Relaxed surfaces of InBiPb2 (P-6m2)

Miller indices refer to the conventional cell with roughly a = 3.5 Å, c = 11.4 Å. A slab's termination, or an adsorbate's site, needn't be the most stable one. Unless it was free, the lattice is the bulk crystal's, which may come from another functional.

A (0001) slab (1 Bi, 1 In and 2 Pb atoms), relaxed in r2SCAN+rVV10 with the first 2 atoms held:
4
Lattice="3.4293 0 0 -1.7147 2.9699 0 0 0 23.0472" pbc="T T F"
In 0 0 10.037
Pb 0 1.98 12.844
Pb 0 1.98 7.352
Bi 0 0 15.629

A (0001) slab (1 Bi, 1 In and 2 Pb atoms), relaxed in r2SCAN+rVV10 with the first 2 atoms held:
4
Lattice="3.4293 0 0 -1.7147 2.9699 0 0 0 23.2129" pbc="T T F"
Pb 0 1.98 10.037
Bi 0 0 13.01
In 0 0 7.24
Pb 0 1.98 15.832

A (10-10) slab (5 Bi, 5 In and 10 Pb atoms), relaxed in r2SCAN+rVV10 with the first 8 atoms held:
20
Lattice="3.4293 0 0 0 11.5601 0 0 0 27.3295" pbc="T T F"
Pb 0 2.807 11.19
Pb 0 8.753 11.19
In 0 0 13.17
Bi 0 5.78 13.17
Pb 1.715 2.807 14.16
Pb 1.715 8.753 14.16
In 1.715 0 16.14
Bi 1.715 5.78 16.14
Bi 0 5.78 7.28
In 0 0 7.732
Pb 1.715 2.876 8.194
Pb 1.715 8.684 8.194
Bi 1.715 5.78 10.041
In 1.715 0 10.466
Pb 0 2.85 17.156
Pb 0 8.71 17.156
In 0 0 19.089
Bi 0 5.78 19.155
Pb 1.715 2.775 19.963
Pb 1.715 8.785 19.963

A (10-12) slab (6 Bi, 6 In and 12 Pb atoms), relaxed in r2SCAN+rVV10 with the first 8 atoms held:
24
Lattice="3.4293 0 0 0 12.9968 0 0 0 28.146" pbc="T T F"
Pb 1.715 12.327 12.513
Pb 0 5.976 12.589
Bi 0 2.427 12.991
In 1.715 8.925 12.991
Pb 1.715 4.618 15.23
Pb 0 10.969 15.155
Bi 1.715 1.069 15.633
In 0 7.568 15.633
Pb 1.715 2.116 7.214
Bi 0 5.024 7.473
Pb 0 8.742 7.453
In 1.715 11.474 8.023
Pb 0 0.631 9.822
Pb 1.715 7.175 9.836
Bi 1.715 3.757 9.988
In 0 10.116 10.521
Pb 0 3.259 17.893
Pb 1.715 9.704 17.917
In 1.715 6.37 18.134
Bi 0 0.011 18.6
Pb 0 8.257 20.465
Pb 1.715 2.087 20.643
In 0 5.036 20.605
Bi 1.715 11.162 20.781

A (10-11) slab (5 Bi, 5 In and 10 Pb atoms), relaxed in r2SCAN+rVV10 with the first 8 atoms held:
20
Lattice="3.4293 0 0 1.7147 11.9355 0 0 0 27.6644" pbc="T T F"
In 1.715 10.457 11.545
Pb 3.429 7.492 11.805
Bi 3.429 4.12 12.983
Pb 1.715 0.995 13.202
In 3.429 9.718 14.421
Pb 1.715 6.753 14.681
Bi 1.715 3.381 15.859
Pb 3.429 0.256 16.078
Bi 1.749 5.619 6.903
Pb 1.729 2.441 7.497
Pb 1.692 8.207 8.905
In 3.435 11.226 8.875
Bi 1.742 4.954 9.875
Pb 3.457 1.921 10.302
In 1.706 9.162 17.121
Pb 3.426 6.35 17.639
Pb 1.699 0.446 18.894
Bi 1.683 3.643 19.074
In 3.428 9.332 19.766
Pb 1.707 6.681 20.513

A (11-20) slab (7 Bi, 7 In and 14 Pb atoms), relaxed in r2SCAN+rVV10:
28
Lattice="5.9397 0 0 0 11.5601 0 0 0 24.7479" pbc="T T F"
Bi 5.288 5.78 7.283
Pb 2.214 2.556 7.417
Pb 2.214 9.004 7.417
In 0.217 0 7.675
Bi 2.236 5.78 8.491
Pb 5.151 2.915 8.833
Pb 5.151 8.645 8.833
In 3.185 0 9.173
Bi 5.473 5.78 10.457
Pb 2.128 2.963 10.605
Pb 2.128 8.597 10.605
In 0.114 0 10.825
In 3.109 0 12.374
Pb 5.136 2.762 12.374
Bi 2.739 5.78 12.374
Pb 5.136 8.798 12.374
In 0.114 0 13.923
Pb 2.128 2.963 14.143
Pb 2.128 8.597 14.143
Bi 5.473 5.78 14.291
In 3.185 0 15.575
Pb 5.151 2.915 15.915
Pb 5.151 8.645 15.915
Bi 2.236 5.78 16.257
In 0.217 0 17.073
Pb 2.214 2.556 17.331
Pb 2.214 9.004 17.331
Bi 5.288 5.78 17.465

A (20-21) slab (7 Bi, 7 In and 14 Pb atoms), relaxed in r2SCAN+rVV10 with the first 10 atoms held:
28
Lattice="3.4293 0 0 1.7147 23.3101 0 0 0 24.6577" pbc="T T F"
Pb 3.429 2.28 10.779
In 1.715 11.087 10.912
Pb 3.429 8.177 11.536
Bi 1.715 16.82 11.649
Pb 3.429 13.746 12.252
In 1.715 22.553 12.385
Pb 3.429 19.643 13.009
Bi 3.429 4.976 13.121
Pb 1.715 1.901 13.724
In 3.429 10.709 13.858
Bi 0.625 6.287 6.777
Pb 1.673 2.35 7.94
In 3.573 11.398 8.184
Pb 2.16 8.467 8.45
Bi 2.169 17.192 8.555
Pb 1.792 14.077 9.271
Bi 1.251 5.173 9.499
In 3.412 22.878 9.549
Pb 1.794 20.03 10.054
Pb 1.79 7.843 14.503
Bi 2.55 16.755 14.841
Pb 1.78 13.569 15.171
In 3.329 22.316 15.192
Pb 1.758 19.638 15.978
Bi 3.343 4.863 16.18
Pb 3.392 1.615 16.541
In 1.764 10.655 16.574
Pb 3.471 7.906 17.37

A (20-23) slab (8 Bi, 8 In and 16 Pb atoms), relaxed in r2SCAN+rVV10 with the first 12 atoms held:
32
Lattice="3.4293 0 0 1.7147 24.7774 0 0 0 24.9973" pbc="T T F"
Pb 3.429 19.666 10.754
In 1.715 22.642 10.839
Pb 1.715 13.05 11.387
Bi 3.429 16.18 11.532
Pb 3.429 6.744 12.139
In 1.715 9.719 12.225
Pb 1.715 0.128 12.772
Bi 3.429 3.258 12.918
Pb 1.715 18.598 13.525
In 3.429 21.574 13.611
Pb 3.429 11.982 14.158
Bi 1.715 15.112 14.303
Bi 1.711 5.585 7.039
Pb 1.702 2.359 7.176
Pb 1.727 21.019 8.19
In 3.427 23.861 8.176
Bi 3.427 17.211 8.65
Pb 3.434 14.013 8.71
Pb 1.715 7.861 9.383
In 3.426 10.759 9.522
Bi 1.714 4.423 9.823
Pb 3.415 1.447 9.897
In 3.459 8.745 14.768
Pb 1.721 5.766 14.955
Pb 1.719 23.948 15.466
Bi 3.419 2.458 15.887
In 1.704 20.634 16.149
Pb 3.439 17.149 16.471
Pb 3.473 10.952 17.178
Bi 1.717 14.481 17.281
In 1.748 8.126 17.463
Pb 3.431 5.227 17.737

A (10-13) slab (7 Bi, 7 In and 14 Pb atoms), relaxed in r2SCAN+rVV10 with the first 12 atoms held:
28
Lattice="3.4293 0 0 1.7147 14.5951 0 0 0 29.8954" pbc="T T F"
Bi 3.429 0.952 11.935
Pb 3.429 4.515 12.181
In 1.715 7.343 13.111
Pb 1.715 10.775 13.256
Bi 3.429 13.734 14.287
Pb 1.715 2.702 14.533
In 3.429 5.53 15.463
Pb 3.429 8.962 15.608
Bi 1.715 11.921 16.639
Pb 3.429 0.889 16.886
In 1.715 3.717 17.815
Pb 1.715 7.149 17.961
Bi 3.456 5.278 7.058
Pb 3.45 8.466 7.559
In 1.743 11.046 8.682
Pb 1.728 14.425 8.744
Bi 3.451 3.014 9.272
Pb 1.74 6.367 9.641
In 3.433 9.085 10.843
Pb 3.435 12.679 11.036
Pb 2.598 13.43 19.44
Bi 1.351 9.995 19.552
In 3.6 1.978 19.86
Pb 3.288 5.736 20.548
Bi 1.535 8.193 22.008
In 4.191 14.593 22.122
Pb 1.896 3.152 22.226
Pb 2.021 11.629 22.22

A (21-30) slab (10 Bi, 10 In and 20 Pb atoms), relaxed in r2SCAN+rVV10 with the first 16 atoms held:
40
Lattice="9.0731 0 0 0 11.5601 0 0 0 24.9367" pbc="T T F"
In 8.425 0 10.598
Bi 8.425 5.78 10.598
Pb 1.296 2.807 10.972
Pb 1.296 8.753 10.972
In 5.185 0 11.72
Bi 5.185 5.78 11.72
Pb 7.129 2.807 12.094
Pb 7.129 8.753 12.094
In 1.944 0 12.843
Bi 1.944 5.78 12.843
Pb 3.888 2.807 13.217
Pb 3.888 8.753 13.217
In 7.777 0 13.965
Bi 7.777 5.78 13.965
Pb 0.648 2.807 14.339
Pb 0.648 8.753 14.339
In 9.029 0 7.476
Bi 7.687 5.78 7.511
Pb 1.909 2.588 7.773
Pb 1.909 8.972 7.773
In 5.924 0 8.451
Bi 1.656 5.78 8.452
Pb 7.802 2.798 8.735
Bi 4.766 5.78 8.698
Pb 7.802 8.762 8.735
In 2.608 0 9.615
Pb 4.584 2.705 9.761
Pb 4.584 8.855 9.761
In 4.504 0 15.064
Pb 6.462 2.882 15.481
Pb 6.462 8.678 15.481
Bi 3.226 5.78 15.633
In 1.33 0 15.987
Pb 3.205 2.65 16.53
Pb 3.205 8.91 16.53
Bi 0.248 5.78 16.781
Bi 6.146 5.78 16.77
In 6.998 0 17.058
Pb 0.012 2.573 17.479
Pb 0.012 8.987 17.479

A (10-14) slab (7 Bi, 7 In and 14 Pb atoms), relaxed in r2SCAN+rVV10 with the first 12 atoms held:
28
Lattice="3.4293 0 0 0 16.5758 0 0 0 27.637" pbc="T T F"
Bi 0 4.031 11.372
In 0 12.319 11.372
Pb 0 15.696 12.003
Pb 0 7.523 12.122
Bi 1.715 1.903 13.444
In 1.715 10.19 13.444
Pb 1.715 13.567 14.075
Pb 1.715 5.395 14.193
In 0 8.062 15.515
Bi 0 16.35 15.515
Pb 0 11.439 16.146
Pb 0 3.266 16.265
Bi 0 8.453 7.419
In 0 16.13 7.457
Pb 0 12.006 7.965
Pb 0 3.453 8.17
Bi 1.715 6.259 9.149
In 1.715 14.323 9.461
Pb 1.715 1.178 9.939
Pb 1.715 9.771 9.89
In 1.715 5.975 17.487
Bi 1.715 14.368 17.753
Pb 1.715 9.204 18.342
Pb 1.715 1.27 18.544
Bi 0 12.056 19.419
In 0 3.933 19.523
Pb 0 6.993 20.154
Pb 0 15.363 20.313

A (11-22) slab (7 Bi, 7 In and 14 Pb atoms), relaxed in r2SCAN+rVV10 with the first 10 atoms held:
28
Lattice="5.9397 0 0 0 12.058 0 0 0 26.0141" pbc="T T F"
Bi 0 4.566 11.363
In 2.97 10.595 11.363
Pb 4.95 1.228 12.162
Pb 1.98 7.416 12.209
Bi 2.97 4.078 13.007
In 0 10.107 13.007
Pb 1.98 0.741 13.805
Pb 4.95 6.928 13.853
Bi 0 3.591 14.651
In 2.97 9.62 14.651
Pb 1.952 2.581 7.471
Bi 0.149 5.342 8.254
In 2.729 11.364 8.337
Pb 5.056 1.627 8.779
Pb 1.958 8.131 8.987
Bi 3.119 4.83 9.428
In 5.907 10.845 9.87
Pb 5.02 7.842 10.476
Pb 1.981 1.795 10.59
Pb 1.981 6.362 15.424
Pb 5.02 0.315 15.538
In 5.907 9.37 16.144
Bi 3.119 3.327 16.586
Pb 1.958 0.025 17.027
Pb 5.056 6.53 17.235
In 2.729 8.851 17.677
Bi 0.149 2.814 17.761
Pb 1.952 5.575 18.543
